Relaxed structures: P63/mmc Zn(0001) on Pa-3 PdSb2(111)

12 cells of Zn(0001) on 1 of PdSb2(111), with [1-100] along [10-1]; the film is strained by +0.9% and +0.9% in the plane and −2.3% along its normal. The learned potential PET-MAD placed the film on the substrate, for up to three pairs of terminations. DFT then relaxed up to 6 Å on each side of the interface, with the rest of the substrate held and the rest of the film rigid, and the same atoms of each slab alone.

The interface (Pd16Sb32Zn60), relaxed in r2SCAN+rVV10:
108
Lattice="9.185 0 0 -4.5925 7.9545 0 0 0 40.32" pbc="T T F"
Sb 4.592 2.646 7.279
Sb 5.964 0.218 8.353
Sb 1.8 2.673 8.355
Sb 6.013 5.05 8.353
Sb 2.26 0.014 9.377
Sb 8.041 1.937 9.372
Sb 3.488 5.994 9.376
Sb 4.592 2.649 10.157
Pd 4.602 0.011 10.702
Pd 2.307 3.967 10.701
Pd 6.877 3.971 10.703
Pd 0.008 0 10.832
Sb 0.001 5.301 11.134
Sb 1.158 2.018 12.14
Sb -3.424 5.941 12.138
Sb 2.273 7.941 12.135
Sb 3.465 0.652 13.063
Sb 6.889 2.665 13.062
Sb 3.424 4.628 13.063
Sb 0 5.303 14.01
Pd 0 2.651 14.463
Pd 4.593 2.651 14.463
Pd -2.296 6.629 14.463
Pd 2.296 6.629 14.463
Sb 0 0 14.916
Sb 5.753 0.67 15.864
Sb 2.296 2.637 15.864
Sb 5.728 4.647 15.864
Sb -1.135 3.307 16.812
Sb 2.296 5.318 16.812
Sb -1.161 7.284 16.812
Sb 0 0.017 17.751
Pd 2.276 1.346 18.224
Pd 6.857 1.341 18.203
Pd -0.014 5.306 18.227
Pd 4.623 5.302 18.198
Sb 4.564 2.677 18.635
Sb 1.082 7.304 19.64
Sb 1.133 3.356 19.697
Sb -2.261 5.342 19.727
Sb 7.975 1.973 20.53
Sb 3.471 5.983 20.468
Sb 2.168 0.096 20.621
Sb 4.559 2.754 21.536
Pd 4.487 0.085 21.903
Pd 2.285 4.185 22
Pd 4.414 7.934 21.954
Pd -2.225 3.927 22.055
Zn -0.021 5.527 22.213
Zn 2.076 7.086 22.865
Zn 5.62 6.099 23.177
Zn 0.366 3.24 23.318
Zn 7.601 1.618 23.491
Zn 2.913 2.391 23.864
Zn -1.477 7.554 23.989
Zn 0.865 0.809 24.071
Zn 5.277 0.996 24.131
Zn 5.394 3.662 24.113
Zn 3.182 5.175 24.121
Zn -1.502 4.933 24.256
Zn -0.101 2.453 25.963
Zn 6.897 1.078 26.127
Zn 2.241 6.426 26.135
Zn 2.261 1.107 26.217
Zn 4.515 2.432 26.209
Zn 4.603 5.118 26.224
Zn -2.332 6.429 26.221
Zn 2.218 3.743 26.279
Zn 0.038 5.056 26.262
Zn -0.014 7.664 26.293
Zn 4.52 7.702 26.3
Zn 6.858 3.708 26.374
Zn 0.736 1.091 28.503
Zn 5.329 1.091 28.503
Zn 3.033 2.417 28.503
Zn 7.625 2.417 28.503
Zn 0.736 3.742 28.503
Zn 5.329 3.742 28.503
Zn -1.56 5.068 28.503
Zn 3.033 5.068 28.503
Zn 0.736 6.394 28.503
Zn 5.329 6.394 28.503
Zn -1.56 7.72 28.503
Zn 3.033 7.72 28.503
Zn 2.268 1.092 30.762
Zn 6.86 1.092 30.762
Zn -0.028 2.418 30.762
Zn 4.564 2.418 30.762
Zn 2.268 3.744 30.762
Zn 6.86 3.744 30.762
Zn -0.029 5.069 30.762
Zn 4.564 5.069 30.762
Zn -2.325 6.395 30.762
Zn 2.268 6.395 30.762
Zn -0.029 7.721 30.762
Zn 4.564 7.721 30.762
Zn 0.739 1.088 33.109
Zn 5.331 1.088 33.109
Zn 3.035 2.413 33.109
Zn 7.628 2.413 33.109
Zn 0.739 3.739 33.109
Zn 5.331 3.739 33.109
Zn -1.557 5.065 33.109
Zn 3.035 5.065 33.109
Zn 0.739 6.391 33.109
Zn 5.331 6.391 33.109
Zn -1.557 7.716 33.109
Zn 3.035 7.716 33.109

The strained slab of P63/mmc Zn(0001) alone (Zn60), relaxed in r2SCAN+rVV10:
60
Lattice="9.185 0 0 -4.5925 7.9545 0 0 0 22.4" pbc="T T F"
Zn 0.712 1.139 6.596
Zn 5.304 1.139 6.596
Zn 3.008 2.464 6.596
Zn 7.601 2.464 6.596
Zn 0.712 3.79 6.596
Zn 5.305 3.79 6.596
Zn -1.584 5.116 6.596
Zn 3.008 5.116 6.596
Zn 0.712 6.442 6.596
Zn 5.305 6.442 6.596
Zn -1.584 7.767 6.596
Zn 3.008 7.767 6.596
Zn 2.243 1.138 8.943
Zn 6.835 1.138 8.943
Zn -0.054 2.464 8.943
Zn 4.539 2.464 8.943
Zn 2.243 3.789 8.943
Zn 6.835 3.789 8.943
Zn -0.054 5.115 8.943
Zn 4.539 5.115 8.943
Zn -2.35 6.441 8.943
Zn 2.243 6.441 8.943
Zn -0.054 7.767 8.943
Zn 4.539 7.767 8.943
Zn 0.714 1.136 11.198
Zn 5.307 1.136 11.198
Zn 3.01 2.462 11.198
Zn 7.603 2.462 11.198
Zn 0.714 3.788 11.198
Zn 5.307 3.788 11.198
Zn -1.582 5.113 11.198
Zn 3.01 5.113 11.198
Zn 0.714 6.439 11.198
Zn 5.307 6.439 11.198
Zn -1.582 7.765 11.198
Zn 3.01 7.765 11.198
Zn 2.246 1.138 13.457
Zn 6.838 1.138 13.457
Zn -0.051 2.463 13.457
Zn 4.542 2.463 13.457
Zn 2.246 3.789 13.457
Zn 6.838 3.789 13.457
Zn -0.051 5.115 13.457
Zn 4.542 5.115 13.457
Zn -2.347 6.441 13.457
Zn 2.245 6.441 13.457
Zn -0.051 7.766 13.457
Zn 4.542 7.766 13.457
Zn 0.717 1.133 15.804
Zn 5.309 1.133 15.804
Zn 3.013 2.459 15.804
Zn 7.606 2.459 15.804
Zn 0.717 3.785 15.804
Zn 5.309 3.785 15.804
Zn -1.579 5.11 15.804
Zn 3.013 5.11 15.804
Zn 0.717 6.436 15.804
Zn 5.309 6.436 15.804
Zn -1.579 7.762 15.804
Zn 3.013 7.762 15.804

The interface (Pd16Sb32Zn60), relaxed in r2SCAN+rVV10:
108
Lattice="9.185 0 0 -4.5925 7.9545 0 0 0 38.4" pbc="T T F"
Sb 6.09 0.186 6.799
Sb 1.696 2.577 6.802
Sb 5.968 5.168 6.805
Sb -1.052 1.977 7.885
Sb 3.392 6.056 7.887
Sb -2.348 7.867 7.88
Sb 4.59 2.656 8.297
Pd 4.653 0.016 9.109
Pd 2.276 3.918 9.109
Pd 6.846 4.018 9.114
Pd -4.588 7.952 9.371
Sb -0.002 5.303 9.565
Sb 6.844 0.011 10.614
Sb 1.187 2.019 10.615
Sb 5.75 5.913 10.617
Sb 3.508 0.651 11.487
Sb 6.868 2.705 11.489
Sb 3.401 4.589 11.488
Sb 0 5.303 12.455
Pd 0 2.651 12.908
Pd 4.593 2.651 12.908
Pd -2.296 6.629 12.908
Pd 2.296 6.629 12.908
Sb 0 0 13.361
Sb 5.753 0.67 14.309
Sb 2.296 2.637 14.309
Sb 5.728 4.647 14.309
Sb -1.135 3.307 15.257
Sb 2.296 5.318 15.257
Sb -1.161 7.284 15.257
Sb 0.003 0.007 16.201
Pd 2.304 1.313 16.639
Pd 6.894 1.342 16.65
Pd 0.008 5.301 16.671
Pd 4.577 5.32 16.663
Sb 4.583 2.662 17.071
Sb 1.191 3.31 18.084
Sb -2.33 5.274 18.076
Sb 1.132 7.33 18.081
Sb 2.255 0.033 18.982
Sb 8.036 1.914 18.988
Sb 3.509 6.065 19.04
Sb 4.551 2.615 19.956
Pd 0.06 0.085 20.444
Pd 6.863 3.847 20.415
Pd 2.373 4.067 20.44
Pd -0.094 7.939 20.447
Sb -0.036 5.251 20.451
Zn 1.312 2.178 21.749
Zn 3.658 6.289 22.018
Zn 6.021 2.426 22.488
Zn 5.982 5.158 22.507
Zn 1.516 7.75 22.497
Zn 8.277 1.119 22.567
Zn 3.667 1.178 22.595
Zn -0.873 3.705 22.638
Zn 3.731 3.766 22.629
Zn -3.149 7.708 22.567
Zn 1.492 5.052 22.735
Zn -0.876 6.542 22.694
Zn 2.199 1.175 24.768
Zn 6.809 1.167 24.792
Zn -0.052 2.475 24.765
Zn 4.504 2.49 24.767
Zn 4.499 5.165 24.775
Zn -2.395 6.453 24.825
Zn 2.252 6.492 24.779
Zn 2.214 3.792 24.892
Zn 6.784 3.821 24.87
Zn -0.073 5.118 24.857
Zn -0.058 7.794 24.884
Zn 4.513 7.793 24.861
Zn 3.741 1.152 27.082
Zn 8.334 1.152 27.082
Zn 1.445 2.478 27.082
Zn 6.037 2.478 27.082
Zn -0.851 3.804 27.082
Zn 3.741 3.804 27.082
Zn 1.445 5.13 27.082
Zn 6.037 5.13 27.082
Zn -0.851 6.455 27.082
Zn 3.741 6.455 27.082
Zn -3.148 7.781 27.082
Zn 1.445 7.781 27.082
Zn 2.212 1.152 29.341
Zn 6.804 1.152 29.341
Zn -0.084 2.478 29.341
Zn 4.508 2.478 29.341
Zn 2.212 3.804 29.341
Zn 6.804 3.804 29.341
Zn -0.084 5.129 29.341
Zn 4.508 5.129 29.341
Zn -2.381 6.455 29.341
Zn 2.212 6.455 29.341
Zn -0.084 7.781 29.341
Zn 4.508 7.781 29.341
Zn 3.74 1.156 31.688
Zn 8.332 1.156 31.688
Zn 1.444 2.482 31.688
Zn 6.036 2.482 31.688
Zn -0.853 3.808 31.688
Zn 3.74 3.808 31.688
Zn 1.444 5.133 31.688
Zn 6.036 5.133 31.688
Zn -0.853 6.459 31.688
Zn 3.74 6.459 31.688
Zn -3.149 7.785 31.688
Zn 1.444 7.785 31.688

The interface (Pd16Sb32Zn60), relaxed in r2SCAN+rVV10:
108
Lattice="9.185 0 0 -4.5925 7.9545 0 0 0 38.4" pbc="T T F"
Sb 4.591 7.948 6.534
Pd 2.242 1.285 7.104
Pd 6.946 1.292 7.1
Pd 0.001 5.296 7.108
Pd 4.586 5.36 7.104
Sb 4.593 2.645 7.184
Sb 1.282 3.394 8.264
Sb -2.289 5.144 8.26
Sb 1.008 7.361 8.261
Sb -1.029 2.019 9.278
Sb 3.358 6.056 9.282
Sb -2.326 7.831 9.282
Sb 4.593 2.652 10.056
Pd 0.002 0.001 10.727
Pd 4.586 0.011 10.681
Pd 2.312 3.98 10.68
Pd 6.884 3.965 10.68
Sb 0.001 5.303 11.134
Sb 1.135 1.996 12.082
Sb -3.432 5.973 12.082
Sb 2.296 7.94 12.082
Sb 3.457 0.655 13.03
Sb 6.889 2.666 13.03
Sb 3.432 4.633 13.03
Sb 0 5.303 13.978
Pd 0 2.651 14.431
Pd 4.593 2.651 14.431
Pd -2.296 6.629 14.431
Pd 2.296 6.629 14.431
Sb 0 0 14.884
Sb 5.728 0.669 15.807
Sb 2.316 2.642 15.845
Sb 5.724 4.641 15.843
Sb -1.169 3.26 16.739
Sb 2.332 5.312 16.767
Sb -1.154 7.266 16.765
Sb 0.043 0.003 17.742
Pd 6.85 1.301 18.127
Pd 0 5.218 18.123
Pd 2.347 1.36 18.167
Pd 4.632 5.306 18.218
Sb 4.635 2.683 18.995
Sb 1.096 7.244 19.408
Sb 1.193 3.342 19.596
Sb -2.241 5.177 19.618
Sb 2.948 0 20.373
Sb 8.133 1.709 20.445
Sb 3.557 6.062 20.563
Zn 4.564 2.538 21.763
Zn -2.251 3.929 22.041
Zn 2.258 3.939 22.072
Zn 4.605 7.921 22.418
Zn 2.292 1.393 22.758
Zn 6.681 1.405 22.812
Zn -0.036 5.28 22.807
Zn -2.345 6.478 22.823
Zn -0.018 7.945 22.774
Zn 0.043 2.714 22.881
Zn 4.644 4.93 22.853
Zn 2.164 6.597 22.899
Zn 3.047 0.001 25.041
Zn 0.764 1.302 25.046
Zn 7.619 2.645 25.027
Zn 3.069 2.658 25.023
Zn 3.059 5.24 25.041
Zn 5.338 6.599 25.005
Zn 3.085 7.939 24.954
Zn 5.321 1.309 25.098
Zn 5.364 3.91 25.104
Zn 0.772 3.971 25.112
Zn -1.556 5.255 25.085
Zn 0.735 6.605 25.136
Zn 2.278 1.294 27.356
Zn 6.87 1.294 27.356
Zn -0.019 2.619 27.356
Zn 4.574 2.619 27.356
Zn 2.278 3.945 27.356
Zn 6.87 3.945 27.356
Zn -0.019 5.271 27.356
Zn 4.574 5.271 27.356
Zn -2.315 6.596 27.356
Zn 2.278 6.596 27.356
Zn -0.019 7.922 27.356
Zn 4.574 7.922 27.356
Zn 0.748 1.293 29.615
Zn 5.341 1.293 29.615
Zn 3.045 2.619 29.615
Zn 7.637 2.619 29.615
Zn 0.748 3.945 29.615
Zn 5.341 3.945 29.615
Zn -1.548 5.271 29.615
Zn 3.045 5.271 29.615
Zn 0.748 6.596 29.615
Zn 5.341 6.596 29.615
Zn -1.548 7.922 29.615
Zn 3.045 7.922 29.615
Zn 2.276 1.297 31.962
Zn 6.869 1.297 31.962
Zn -0.02 2.623 31.962
Zn 4.572 2.623 31.962
Zn 2.276 3.949 31.962
Zn 6.869 3.949 31.962
Zn -0.02 5.274 31.962
Zn 4.572 5.274 31.962
Zn -2.316 6.6 31.962
Zn 2.276 6.6 31.962
Zn -0.02 7.926 31.962
Zn 4.572 7.926 31.962
